Relaxed structures from a DFT study of interstitial Ni inside the layer in free-standing monolayer GaSe

They can include metastable forms and reference structures, such as a clean host or a free molecule. Learned potentials proposed many of the starting structures, and made any amorphous part.

A slab (Ga72NiSe72, charge +2), relaxed in r2SCAN+rVV10:
145
Lattice="22.5035 0 0 -11.2517 19.4886 0 0 0 21" pbc="T T F"
Se 3.773 2.178 8.1
Se 7.508 2.168 8.119
Se 11.248 2.168 8.119
Se 14.983 2.178 8.1
Se -1.874 5.427 8.105
Se 1.881 5.427 8.109
Se 5.631 5.418 8.119
Se 9.377 5.414 8.117
Se 13.124 5.418 8.119
Se 16.874 5.427 8.108
Se -3.75 8.662 8.123
Se 0.001 8.662 8.123
Se 3.752 8.662 8.121
Se 7.501 8.657 8.119
Se 11.254 8.657 8.119
Se 15.003 8.662 8.122
Se -5.625 11.91 8.123
Se -1.874 11.91 8.119
Se 1.876 11.91 8.123
Se 5.618 11.9 8.108
Se 9.378 11.886 8.099
Se 13.137 11.9 8.108
Se -7.49 15.153 8.105
Se -3.75 15.159 8.123
Se 0.001 15.159 8.123
Se 3.74 15.152 8.105
Se -5.612 18.405 8.108
Se -1.874 18.407 8.122
Se 1.864 18.404 8.109
Se 9.378 18.406 8.124
Se 0.019 2.192 8.183
Se 18.737 2.192 8.182
Se 7.488 15.13 8.182
Se 11.266 15.131 8.184
Se -9.345 18.41 8.184
Se 5.597 18.409 8.183
Ga 0.052 0.031 9.233
Ga 18.704 0.031 9.231
Ga 9.376 16.181 9.231
Ga 3.828 0.043 9.287
Ga 7.513 0.008 9.283
Ga 11.242 0.008 9.283
Ga 14.927 0.042 9.288
Ga -1.874 3.307 9.291
Ga 1.951 3.295 9.288
Ga 5.65 3.262 9.282
Ga 9.378 3.256 9.284
Ga 13.105 3.262 9.283
Ga 16.804 3.295 9.287
Ga -3.757 6.506 9.283
Ga 0.008 6.506 9.284
Ga 3.763 6.503 9.283
Ga 7.508 6.494 9.284
Ga 11.247 6.493 9.284
Ga 14.992 6.503 9.284
Ga -5.626 9.744 9.284
Ga -1.875 9.749 9.285
Ga 1.878 9.744 9.284
Ga 5.627 9.732 9.283
Ga 9.378 9.718 9.282
Ga 13.127 9.732 9.283
Ga 7.5 12.905 9.287
Ga 11.255 12.906 9.287
Ga -7.496 12.983 9.283
Ga -3.746 12.991 9.284
Ga -0.003 12.991 9.285
Ga 3.747 12.982 9.283
Ga -9.326 16.213 9.291
Ga -5.614 16.243 9.283
Ga -1.875 16.243 9.284
Ga 1.864 16.243 9.284
Ga 5.577 16.213 9.291
Ni 9.378 18.403 10.5
Ga 3.829 0.043 11.713
Ga 7.513 0.008 11.717
Ga 11.242 0.007 11.718
Ga 14.927 0.042 11.714
Ga -1.875 3.306 11.709
Ga 1.951 3.295 11.713
Ga 5.65 3.263 11.718
Ga 9.378 3.256 11.716
Ga 13.106 3.262 11.719
Ga 16.805 3.294 11.713
Ga -3.757 6.506 11.717
Ga 0.008 6.506 11.718
Ga 3.763 6.503 11.717
Ga 7.508 6.494 11.716
Ga 11.247 6.494 11.717
Ga 14.992 6.503 11.718
Ga -5.626 9.744 11.716
Ga -1.875 9.749 11.716
Ga 1.878 9.744 11.716
Ga 5.627 9.732 11.717
Ga 9.378 9.719 11.718
Ga 13.128 9.732 11.718
Ga 7.5 12.905 11.713
Ga 11.255 12.906 11.713
Ga -7.496 12.982 11.717
Ga -3.746 12.991 11.716
Ga -0.003 12.991 11.716
Ga 3.747 12.982 11.717
Ga -9.326 16.213 11.71
Ga -5.613 16.243 11.717
Ga -1.875 16.243 11.716
Ga 1.865 16.242 11.718
Ga 5.577 16.213 11.71
Ga 0.052 0.03 11.77
Ga 18.702 0.028 11.766
Ga 9.378 16.182 11.768
Se 0.019 2.192 12.817
Se 18.737 2.19 12.817
Se 7.489 15.13 12.816
Se 11.266 15.131 12.818
Se -9.344 18.41 12.817
Se 5.597 18.408 12.819
Se 3.773 2.179 12.901
Se 7.508 2.168 12.881
Se 11.248 2.168 12.882
Se 14.983 2.178 12.901
Se -1.875 5.426 12.895
Se 1.881 5.427 12.892
Se 5.631 5.418 12.881
Se 9.378 5.414 12.884
Se 13.124 5.418 12.882
Se 16.874 5.426 12.892
Se -3.75 8.662 12.878
Se 0.001 8.662 12.878
Se 3.752 8.662 12.879
Se 7.501 8.657 12.881
Se 11.254 8.657 12.882
Se 15.003 8.662 12.879
Se -5.625 11.91 12.877
Se -1.875 11.91 12.882
Se 1.876 11.91 12.877
Se 5.619 11.9 12.892
Se 9.378 11.886 12.9
Se 13.137 11.9 12.892
Se -7.489 15.152 12.894
Se -3.75 15.159 12.877
Se 0 15.158 12.878
Se 3.741 15.152 12.895
Se -5.612 18.405 12.892
Se -1.874 18.407 12.879
Se 1.864 18.404 12.892
Se 9.377 18.406 12.877

A slab (Ga72NiSe72), relaxed in r2SCAN+rVV10:
145
Lattice="22.5035 0 0 -11.2517 19.4886 0 0 0 21" pbc="T T F"
Se -0.003 2.169 8.114
Se 3.749 2.164 8.134
Se 7.502 2.166 8.133
Se 11.253 2.165 8.133
Se 15.006 2.164 8.132
Se 18.759 2.169 8.111
Se -1.874 5.413 8.132
Se 1.877 5.414 8.129
Se 5.627 5.413 8.132
Se 9.377 5.414 8.134
Se 13.127 5.413 8.131
Se 16.877 5.414 8.129
Se -3.75 8.663 8.13
Se 0.001 8.663 8.13
Se 3.752 8.662 8.133
Se 7.502 8.662 8.133
Se 11.252 8.662 8.133
Se 15.003 8.662 8.132
Se -5.625 11.911 8.132
Se -1.875 11.911 8.133
Se 1.876 11.91 8.132
Se 5.627 11.909 8.131
Se 9.377 11.913 8.135
Se 13.128 11.91 8.131
Se -7.501 15.159 8.137
Se -3.75 15.158 8.133
Se 0 15.158 8.132
Se 3.752 15.159 8.134
Se 7.497 15.16 8.116
Se 11.258 15.161 8.118
Se -9.375 18.4 8.116
Se -5.624 18.406 8.131
Se -1.875 18.406 8.133
Se 1.875 18.406 8.13
Se 5.627 18.4 8.117
Se 9.377 18.405 8.062
Ga 0.03 0.018 9.278
Ga 7.501 0 9.292
Ga 11.253 0 9.292
Ga 18.726 0.019 9.277
Ga 1.869 3.246 9.287
Ga 5.626 3.248 9.292
Ga 9.377 3.248 9.293
Ga 13.129 3.248 9.291
Ga 16.886 3.246 9.285
Ga 20.629 3.242 9.284
Ga -3.751 6.497 9.288
Ga 0.002 6.497 9.289
Ga 3.751 6.496 9.291
Ga 7.502 6.497 9.293
Ga 11.253 6.497 9.293
Ga 15.003 6.496 9.29
Ga -5.625 9.745 9.291
Ga -1.875 9.744 9.291
Ga 1.876 9.745 9.291
Ga 5.627 9.745 9.292
Ga 9.377 9.746 9.293
Ga 13.127 9.745 9.292
Ga -7.5 12.991 9.293
Ga -3.75 12.993 9.293
Ga 0.001 12.993 9.292
Ga 3.752 12.992 9.291
Ga 7.5 12.999 9.289
Ga 11.254 13 9.29
Ga -5.624 16.242 9.293
Ga -1.875 16.24 9.293
Ga 1.875 16.242 9.291
Ga 5.633 16.244 9.288
Ga 9.377 16.207 9.281
Ga 13.122 16.245 9.289
Ga -7.506 19.484 9.289
Ga 3.756 19.484 9.288
Ni 9.378 18.408 10.501
Ga 0.03 0.017 11.721
Ga 7.501 0 11.724
Ga 11.253 0 11.723
Ga 18.724 0.018 11.719
Ga 1.869 3.246 11.719
Ga 5.625 3.248 11.723
Ga 9.377 3.248 11.725
Ga 13.129 3.248 11.722
Ga 16.886 3.245 11.718
Ga 20.629 3.241 11.714
Ga -3.751 6.497 11.719
Ga 0.002 6.497 11.719
Ga 3.751 6.496 11.723
Ga 7.501 6.497 11.725
Ga 11.253 6.497 11.725
Ga 15.003 6.496 11.722
Ga -5.625 9.745 11.723
Ga -1.875 9.744 11.722
Ga 1.876 9.744 11.723
Ga 5.627 9.745 11.724
Ga 9.377 9.746 11.724
Ga 13.127 9.745 11.724
Ga -7.501 12.991 11.724
Ga -3.75 12.993 11.724
Ga 0.001 12.993 11.724
Ga 3.752 12.991 11.722
Ga 7.5 13 11.721
Ga 11.254 12.999 11.722
Ga -5.624 16.242 11.724
Ga -1.875 16.241 11.725
Ga 1.876 16.242 11.722
Ga 5.633 16.244 11.718
Ga 9.379 16.207 11.722
Ga 13.122 16.245 11.719
Ga -7.506 19.484 11.721
Ga 3.756 19.484 11.72
Se -0.006 2.168 12.887
Se 3.747 2.164 12.877
Se 7.501 2.166 12.884
Se 11.254 2.166 12.883
Se 15.008 2.164 12.875
Se 18.76 2.167 12.887
Se -1.875 5.41 12.872
Se 1.875 5.413 12.88
Se 5.626 5.413 12.883
Se 9.377 5.414 12.884
Se 13.129 5.413 12.883
Se 16.879 5.412 12.878
Se -3.75 8.661 12.882
Se 0 8.661 12.882
Se 3.751 8.662 12.882
Se 7.502 8.663 12.884
Se 11.252 8.663 12.884
Se 15.003 8.661 12.882
Se -5.625 11.91 12.884
Se -1.874 11.909 12.883
Se 1.877 11.91 12.883
Se 5.628 11.91 12.883
Se 9.377 11.915 12.878
Se 13.127 11.91 12.883
Se -7.503 15.16 12.877
Se -3.75 15.158 12.885
Se 0.002 15.158 12.883
Se 3.754 15.159 12.876
Se 7.498 15.163 12.89
Se 11.257 15.162 12.891
Se -9.378 18.402 12.89
Se -5.626 18.407 12.883
Se -1.874 18.407 12.883
Se 1.877 18.407 12.882
Se 5.628 18.401 12.887
Se 9.377 18.406 12.938

A slab (Ga72NiSe72), relaxed in r2SCAN+rVV10:
145
Lattice="22.5035 0 0 -11.2517 19.4886 0 0 0 21" pbc="T T F"
Se 9.377 18.405 7.647
Se 3.762 2.171 8.016
Se 7.504 2.165 8.041
Se 11.251 2.165 8.041
Se 14.993 2.171 8.014
Se -1.875 5.414 8.02
Se 1.875 5.413 8.033
Se 5.627 5.415 8.041
Se 9.377 5.414 8.041
Se 13.127 5.415 8.041
Se 16.879 5.413 8.033
Se -3.751 8.661 8.038
Se 0.001 8.661 8.037
Se 3.752 8.661 8.04
Se 7.501 8.66 8.041
Se 11.253 8.66 8.041
Se 15.002 8.661 8.04
Se -5.627 11.91 8.038
Se -1.875 11.91 8.037
Se 1.877 11.91 8.038
Se 5.627 11.911 8.033
Se 9.377 11.898 8.015
Se 13.127 11.911 8.034
Se -7.501 15.158 8.022
Se -3.751 15.159 8.038
Se 0.001 15.159 8.038
Se 3.751 15.158 8.02
Se -5.626 18.406 8.033
Se -1.875 18.407 8.04
Se 1.877 18.406 8.033
Se 0.009 2.166 8.057
Se 18.746 2.166 8.058
Se 7.506 15.15 8.059
Se 11.248 15.151 8.059
Se -9.373 18.414 8.059
Se 5.625 18.414 8.06
Ga 9.376 16.336 9.077
Ga 7.587 19.442 9.077
Ga 11.169 19.443 9.077
Ga 3.765 0.02 9.196
Ga 7.5 -0.001 9.199
Ga 11.254 -0.002 9.199
Ga 14.99 0.02 9.195
Ga 1.9 3.25 9.196
Ga 5.627 3.249 9.197
Ga 9.377 3.249 9.201
Ga 13.128 3.248 9.197
Ga 16.853 3.25 9.195
Ga -1.874 3.26 9.199
Ga -3.746 6.492 9.193
Ga -0.003 6.493 9.193
Ga 3.749 6.495 9.199
Ga 7.502 6.496 9.202
Ga 11.252 6.496 9.201
Ga 15.005 6.495 9.199
Ga -5.625 9.745 9.198
Ga -1.875 9.744 9.197
Ga 1.876 9.745 9.198
Ga 5.626 9.747 9.199
Ga 9.377 9.743 9.198
Ga 13.128 9.747 9.199
Ga -7.502 12.998 9.195
Ga -3.75 12.993 9.198
Ga 0.001 12.993 9.197
Ga 3.753 12.998 9.194
Ga 7.512 12.969 9.197
Ga 11.241 12.97 9.196
Ga -9.368 16.236 9.2
Ga -5.63 16.239 9.194
Ga -1.875 16.24 9.198
Ga 1.882 16.239 9.194
Ga 5.617 16.235 9.2
Ni 9.379 18.405 10.162
Ga 3.734 0.013 11.62
Ga 15.019 0.014 11.62
Ga -1.875 3.249 11.619
Ga 1.879 3.227 11.62
Ga 5.622 3.245 11.631
Ga 9.377 3.248 11.632
Ga 13.133 3.245 11.63
Ga 16.875 3.227 11.62
Ga -3.745 6.489 11.626
Ga -0.004 6.489 11.626
Ga 3.745 6.49 11.631
Ga 7.501 6.497 11.633
Ga 11.253 6.497 11.632
Ga 15.009 6.49 11.631
Ga -5.625 9.744 11.629
Ga -1.875 9.743 11.629
Ga 1.876 9.744 11.628
Ga 5.628 9.753 11.632
Ga 9.377 9.75 11.631
Ga 13.126 9.753 11.632
Ga -7.505 13.001 11.628
Ga -3.751 12.993 11.629
Ga 0.002 12.993 11.629
Ga 3.755 13 11.627
Ga 7.522 13 11.621
Ga 11.232 13 11.621
Ga -9.375 16.24 11.62
Ga -5.634 16.24 11.627
Ga -1.875 16.241 11.629
Ga 1.886 16.24 11.627
Ga 5.626 16.239 11.62
Ga -3.759 19.486 11.632
Ga 0.009 19.486 11.631
Ga 9.379 16.519 11.72
Ga 7.741 19.348 11.718
Ga 11.011 19.35 11.72
Se -0.011 2.119 12.724
Se 18.765 2.118 12.723
Se 7.538 15.192 12.723
Se 11.218 15.191 12.725
Se -9.423 18.42 12.725
Se 5.672 18.419 12.724
Se 3.75 2.165 12.799
Se 7.499 2.164 12.789
Se 11.255 2.164 12.788
Se 15.004 2.165 12.799
Se -1.875 5.407 12.792
Se 1.867 5.397 12.783
Se 5.624 5.412 12.789
Se 9.377 5.414 12.793
Se 13.13 5.412 12.788
Se 16.887 5.397 12.783
Se -3.751 8.657 12.785
Se 0.001 8.657 12.785
Se 3.751 8.661 12.787
Se 7.502 8.664 12.789
Se 11.252 8.664 12.789
Se 15.003 8.661 12.787
Se -5.63 11.911 12.786
Se -1.875 11.91 12.788
Se 1.88 11.911 12.785
Se 5.636 11.926 12.784
Se 9.377 11.911 12.8
Se 13.118 11.926 12.784
Se -7.506 15.161 12.793
Se -3.753 15.161 12.786
Se 0.004 15.161 12.785
Se 3.757 15.16 12.794
Se -5.644 18.407 12.784
Se -1.875 18.406 12.787
Se 1.894 18.406 12.783
Se 9.377 18.406 13.353

A slab (Ga72NiSe72, charge +1, net moment 1 μB), relaxed in r2SCAN+rVV10:
145
Lattice="22.5035 0 0 -11.2517 19.4886 0 0 0 21" pbc="T T F"
Se 9.377 18.406 8.029
Se 0.008 2.174 8.149
Se 3.761 2.172 8.109
Se 7.505 2.167 8.118
Se 11.25 2.166 8.119
Se 14.993 2.172 8.11
Se 18.746 2.174 8.15
Se -1.875 5.416 8.115
Se 1.877 5.418 8.115
Se 5.628 5.416 8.118
Se 9.377 5.414 8.117
Se 13.126 5.415 8.119
Se 16.877 5.418 8.117
Se -3.75 8.661 8.121
Se 0.001 8.661 8.12
Se 3.751 8.662 8.118
Se 7.501 8.659 8.118
Se 11.253 8.659 8.118
Se 15.003 8.661 8.119
Se -5.626 11.91 8.119
Se -1.875 11.91 8.118
Se 1.877 11.91 8.12
Se 5.624 11.906 8.115
Se 9.377 11.898 8.108
Se 13.131 11.906 8.114
Se 7.499 15.147 8.149
Se 11.255 15.147 8.148
Se -7.499 15.157 8.113
Se -3.75 15.158 8.119
Se 0.001 15.159 8.12
Se 3.75 15.157 8.113
Se -9.365 18.409 8.148
Se -5.621 18.406 8.114
Se -1.874 18.406 8.118
Se 1.872 18.406 8.116
Se 5.616 18.409 8.15
Ga 0.018 0.011 9.24
Ga 18.737 0.011 9.241
Ga 9.377 16.22 9.239
Ga 3.787 0.022 9.283
Ga 7.508 0.004 9.28
Ga 11.247 0.003 9.281
Ga 14.968 0.022 9.284
Ga -1.875 3.272 9.289
Ga 1.912 3.269 9.284
Ga 5.638 3.255 9.28
Ga 9.377 3.252 9.281
Ga 13.117 3.255 9.281
Ga 16.842 3.268 9.285
Ga -3.753 6.501 9.282
Ga 0.003 6.501 9.281
Ga 3.757 6.5 9.28
Ga 7.505 6.495 9.28
Ga 11.249 6.495 9.281
Ga 14.997 6.5 9.281
Ga -5.626 9.744 9.281
Ga -1.875 9.746 9.281
Ga 1.877 9.744 9.281
Ga 5.626 9.738 9.28
Ga 9.377 9.731 9.28
Ga 13.128 9.738 9.28
Ga -7.498 12.988 9.28
Ga -3.748 12.992 9.28
Ga -0.001 12.992 9.28
Ga 3.749 12.989 9.28
Ga 7.503 12.951 9.283
Ga 11.252 12.951 9.282
Ga -9.355 16.229 9.287
Ga -5.62 16.241 9.28
Ga -1.875 16.242 9.28
Ga 1.871 16.241 9.281
Ga 5.606 16.229 9.288
Ni 9.377 18.406 10.5
Ga 3.787 0.022 11.711
Ga 7.508 0.004 11.713
Ga 11.246 0.003 11.713
Ga 14.967 0.022 11.713
Ga -1.874 3.272 11.71
Ga 1.912 3.269 11.712
Ga 5.638 3.255 11.713
Ga 9.377 3.252 11.713
Ga 13.116 3.255 11.715
Ga 16.842 3.268 11.713
Ga -3.753 6.501 11.715
Ga 0.004 6.501 11.714
Ga 3.757 6.5 11.713
Ga 7.505 6.495 11.712
Ga 11.249 6.495 11.713
Ga 14.997 6.5 11.714
Ga -5.626 9.744 11.713
Ga -1.875 9.746 11.713
Ga 1.877 9.744 11.713
Ga 5.626 9.738 11.713
Ga 9.377 9.731 11.713
Ga 13.128 9.738 11.713
Ga -7.498 12.988 11.713
Ga -3.748 12.992 11.712
Ga -0.001 12.992 11.712
Ga 3.749 12.988 11.713
Ga 7.503 12.951 11.711
Ga 11.252 12.951 11.711
Ga -9.355 16.229 11.708
Ga -5.62 16.241 11.712
Ga -1.875 16.242 11.712
Ga 1.871 16.241 11.714
Ga 5.605 16.228 11.709
Ga 0.019 0.01 11.758
Ga 18.736 0.01 11.759
Ga 9.378 16.22 11.758
Se 0.009 2.174 12.849
Se 18.746 2.174 12.849
Se 7.499 15.146 12.847
Se 11.256 15.146 12.847
Se -9.364 18.408 12.848
Se 5.615 18.408 12.849
Se 3.762 2.172 12.885
Se 7.505 2.166 12.875
Se 11.249 2.166 12.875
Se 14.992 2.172 12.887
Se -1.875 5.416 12.882
Se 1.878 5.418 12.88
Se 5.629 5.416 12.875
Se 9.377 5.414 12.876
Se 13.125 5.416 12.876
Se 16.876 5.418 12.881
Se -3.75 8.662 12.874
Se 0.001 8.662 12.874
Se 3.751 8.662 12.875
Se 7.501 8.659 12.875
Se 11.253 8.659 12.875
Se 15.003 8.662 12.875
Se -5.625 11.91 12.873
Se -1.875 11.91 12.875
Se 1.876 11.91 12.873
Se 5.624 11.906 12.879
Se 9.377 11.898 12.885
Se 13.131 11.906 12.879
Se -7.498 15.157 12.88
Se -3.75 15.158 12.873
Se 0.001 15.158 12.873
Se 3.749 15.156 12.882
Se -5.62 18.405 12.878
Se -1.875 18.406 12.875
Se 1.871 18.405 12.88
Se 9.378 18.406 12.971

A slab (Ga72NiSe72, charge +2), relaxed in HSE06:
145
Lattice="22.6561 0 0 -11.328 19.6207 0 0 0 21" pbc="T T F"
Se 3.799 2.193 8.095
Se 7.559 2.182 8.112
Se 11.322 2.182 8.111
Se 15.081 2.193 8.093
Se 9.44 5.45 8.109
Se -1.888 5.459 8.103
Se 1.894 5.462 8.105
Se 5.669 5.454 8.112
Se 13.211 5.454 8.111
Se 16.986 5.463 8.103
Se -3.776 8.72 8.115
Se 0.001 8.72 8.116
Se 3.776 8.72 8.113
Se 7.551 8.713 8.111
Se 11.33 8.713 8.112
Se 15.104 8.72 8.112
Se -5.663 11.989 8.115
Se -1.888 11.99 8.112
Se 1.888 11.989 8.116
Se 5.656 11.978 8.104
Se 9.44 11.964 8.094
Se 13.225 11.978 8.104
Se -7.543 15.255 8.102
Se -3.775 15.26 8.115
Se 0 15.26 8.116
Se 3.767 15.255 8.104
Se -5.649 18.529 8.104
Se -1.888 18.53 8.112
Se 1.874 18.529 8.104
Se 9.44 18.53 8.144
Se 0.02 2.207 8.17
Se 18.86 2.208 8.168
Se 7.537 15.229 8.169
Se 11.342 15.229 8.168
Se -9.406 18.533 8.17
Se 5.63 18.533 8.167
Ga 0.065 0.037 9.207
Ga 18.815 0.037 9.204
Ga 9.44 16.275 9.207
Ga 3.856 0.043 9.275
Ga 7.566 0.008 9.27
Ga 11.314 0.008 9.27
Ga 15.025 0.043 9.274
Ga -1.888 3.324 9.281
Ga 1.966 3.317 9.276
Ga 5.69 3.285 9.27
Ga 9.44 3.278 9.271
Ga 13.19 3.285 9.269
Ga 16.914 3.317 9.275
Ga 3.79 6.548 9.271
Ga 7.559 6.536 9.271
Ga 11.321 6.536 9.271
Ga 15.09 6.548 9.269
Ga -3.784 6.551 9.27
Ga 0.008 6.551 9.271
Ga -1.888 9.814 9.272
Ga 1.89 9.809 9.272
Ga 5.664 9.794 9.27
Ga 9.44 9.78 9.269
Ga 13.216 9.794 9.27
Ga 16.99 9.809 9.271
Ga 7.55 12.989 9.275
Ga 11.33 12.989 9.275
Ga -7.546 13.068 9.27
Ga -3.772 13.078 9.271
Ga -0.004 13.078 9.272
Ga 3.771 13.067 9.271
Ga -9.393 16.322 9.28
Ga 5.617 16.324 9.281
Ga -5.65 16.351 9.27
Ga -1.888 16.352 9.271
Ga 1.874 16.351 9.271
Ni 9.44 18.53 10.502
Ga 3.856 0.043 11.726
Ga 7.566 0.008 11.73
Ga 11.314 0.008 11.729
Ga 15.025 0.042 11.725
Ga -1.888 3.324 11.722
Ga 1.966 3.317 11.727
Ga 5.691 3.285 11.731
Ga 9.44 3.278 11.729
Ga 13.19 3.285 11.73
Ga 16.916 3.316 11.725
Ga 3.79 6.548 11.731
Ga 7.559 6.536 11.729
Ga 11.322 6.536 11.729
Ga 15.09 6.548 11.729
Ga -3.783 6.551 11.729
Ga 0.009 6.551 11.73
Ga -1.888 9.814 11.728
Ga 1.89 9.809 11.729
Ga 5.664 9.794 11.73
Ga 9.44 9.78 11.73
Ga 13.216 9.794 11.73
Ga 16.99 9.809 11.728
Ga 7.55 12.99 11.726
Ga 11.331 12.989 11.726
Ga -7.546 13.068 11.729
Ga -3.772 13.078 11.728
Ga -0.004 13.078 11.729
Ga 3.77 13.068 11.73
Ga -9.393 16.323 11.721
Ga 5.617 16.323 11.722
Ga -5.65 16.351 11.729
Ga -1.888 16.352 11.728
Ga 1.875 16.351 11.73
Ga 0.065 0.037 11.799
Ga 18.815 0.036 11.795
Ga 9.441 16.275 11.798
Se 0.02 2.208 12.834
Se 18.861 2.207 12.833
Se 7.538 15.229 12.835
Se 11.344 15.229 12.834
Se -9.405 18.533 12.834
Se 5.63 18.533 12.833
Se 3.8 2.193 12.907
Se 7.559 2.182 12.888
Se 11.322 2.182 12.888
Se 15.082 2.193 12.905
Se 9.44 5.45 12.891
Se -1.888 5.46 12.897
Se 1.894 5.463 12.897
Se 5.67 5.454 12.889
Se 13.212 5.454 12.888
Se 16.986 5.463 12.895
Se -3.776 8.72 12.884
Se 0 8.721 12.885
Se 3.777 8.72 12.888
Se 7.551 8.713 12.888
Se 11.33 8.713 12.888
Se 15.104 8.72 12.887
Se -5.663 11.989 12.884
Se -1.888 11.99 12.888
Se 1.888 11.989 12.885
Se 5.656 11.978 12.896
Se 9.441 11.963 12.906
Se 13.225 11.978 12.896
Se -7.542 15.255 12.897
Se -3.775 15.26 12.884
Se -0.001 15.26 12.885
Se 3.767 15.255 12.898
Se -5.649 18.529 12.896
Se -1.888 18.531 12.887
Se 1.874 18.529 12.896
Se 9.44 18.53 12.861

A slab (Ga72NiSe72, charge +1, net moment 1 μB), relaxed in HSE06:
145
Lattice="22.6561 0 0 -11.328 19.6207 0 0 0 21" pbc="T T F"
Se 9.441 18.53 8.009
Se 0.01 2.191 8.14
Se 3.788 2.187 8.109
Se 7.556 2.181 8.119
Se 11.326 2.181 8.12
Se 15.094 2.186 8.113
Se 18.872 2.19 8.14
Se -1.888 5.451 8.117
Se 1.891 5.455 8.115
Se 5.667 5.452 8.119
Se 9.441 5.45 8.118
Se 13.214 5.452 8.12
Se 16.99 5.454 8.118
Se -3.776 8.72 8.121
Se 0.001 8.72 8.12
Se 3.777 8.72 8.119
Se 7.552 8.717 8.119
Se 11.329 8.717 8.119
Se 15.104 8.72 8.119
Se -5.664 11.99 8.121
Se -1.888 11.99 8.119
Se 1.889 11.991 8.12
Se 5.662 11.986 8.117
Se 9.44 11.978 8.109
Se 13.219 11.986 8.116
Se 7.547 15.247 8.14
Se 11.333 15.247 8.14
Se -7.551 15.26 8.117
Se -3.776 15.261 8.121
Se 0 15.261 8.12
Se 3.776 15.26 8.117
Se -9.425 18.533 8.138
Se -5.658 18.53 8.115
Se -1.888 18.531 8.119
Se 1.883 18.531 8.117
Se 5.651 18.533 8.142
Ga 0.025 0.014 9.22
Ga 18.858 0.014 9.219
Ga 9.44 16.323 9.22
Ga 3.812 0.021 9.274
Ga 7.559 0.004 9.274
Ga 11.322 0.004 9.275
Ga 15.069 0.02 9.278
Ga -1.887 3.29 9.28
Ga 1.925 3.291 9.276
Ga 5.677 3.277 9.273
Ga 9.44 3.274 9.275
Ga 13.204 3.277 9.276
Ga 16.957 3.29 9.278
Ga -3.779 6.545 9.276
Ga 0.004 6.545 9.274
Ga 3.783 6.544 9.274
Ga 7.556 6.538 9.275
Ga 11.325 6.538 9.275
Ga 15.098 6.544 9.275
Ga -5.665 9.81 9.275
Ga -1.888 9.812 9.275
Ga 1.889 9.81 9.274
Ga 5.664 9.802 9.275
Ga 9.441 9.796 9.274
Ga 13.216 9.803 9.274
Ga 7.553 13.039 9.277
Ga 11.328 13.039 9.275
Ga -7.549 13.075 9.275
Ga -3.774 13.079 9.275
Ga -0.001 13.08 9.274
Ga 3.774 13.076 9.275
Ga -9.422 16.341 9.278
Ga 5.647 16.34 9.28
Ga -5.658 16.351 9.274
Ga -1.888 16.352 9.275
Ga 1.883 16.351 9.274
Ni 9.44 18.532 10.499
Ga 3.812 0.021 11.728
Ga 7.559 0.004 11.732
Ga 11.321 0.004 11.732
Ga 15.068 0.021 11.731
Ga -1.888 3.291 11.726
Ga 1.924 3.29 11.729
Ga 5.677 3.277 11.732
Ga 9.44 3.274 11.732
Ga 13.204 3.278 11.734
Ga 16.956 3.29 11.731
Ga -3.779 6.545 11.733
Ga 0.003 6.545 11.731
Ga 3.783 6.544 11.731
Ga 7.555 6.538 11.732
Ga 11.325 6.539 11.732
Ga 15.097 6.544 11.733
Ga -5.665 9.81 11.731
Ga -1.888 9.812 11.731
Ga 1.889 9.81 11.731
Ga 5.665 9.803 11.733
Ga 9.44 9.796 11.732
Ga 13.216 9.803 11.732
Ga 7.552 13.039 11.73
Ga 11.328 13.039 11.729
Ga -7.549 13.076 11.732
Ga -3.774 13.08 11.731
Ga -0.001 13.079 11.731
Ga 3.774 13.075 11.732
Ga -9.422 16.34 11.725
Ga 5.646 16.341 11.727
Ga -5.659 16.351 11.732
Ga -1.888 16.352 11.731
Ga 1.882 16.351 11.731
Ga 0.023 0.014 11.782
Ga 18.854 0.014 11.781
Ga 9.441 16.323 11.782
Se 0.009 2.19 12.864
Se 3.787 2.186 12.895
Se 7.555 2.181 12.887
Se 11.325 2.181 12.888
Se 15.093 2.186 12.898
Se 18.871 2.191 12.864
Se -1.888 5.451 12.89
Se 1.89 5.454 12.889
Se 5.666 5.452 12.887
Se 9.44 5.45 12.889
Se 13.213 5.453 12.889
Se 16.99 5.455 12.891
Se -3.776 8.72 12.886
Se 0 8.72 12.885
Se 3.776 8.72 12.887
Se 7.552 8.717 12.888
Se 11.329 8.718 12.888
Se 15.104 8.72 12.888
Se -5.664 11.991 12.886
Se -1.888 11.99 12.887
Se 1.889 11.99 12.885
Se 5.662 11.986 12.891
Se 9.44 11.978 12.895
Se 13.219 11.986 12.889
Se 7.548 15.248 12.864
Se 11.332 15.248 12.864
Se -7.552 15.26 12.89
Se -3.776 15.261 12.886
Se 0 15.261 12.885
Se 3.775 15.26 12.889
Se -9.427 18.533 12.862
Se -5.659 18.531 12.889
Se -1.888 18.531 12.887
Se 1.883 18.53 12.89
Se 5.65 18.534 12.866
Se 9.439 18.532 12.991
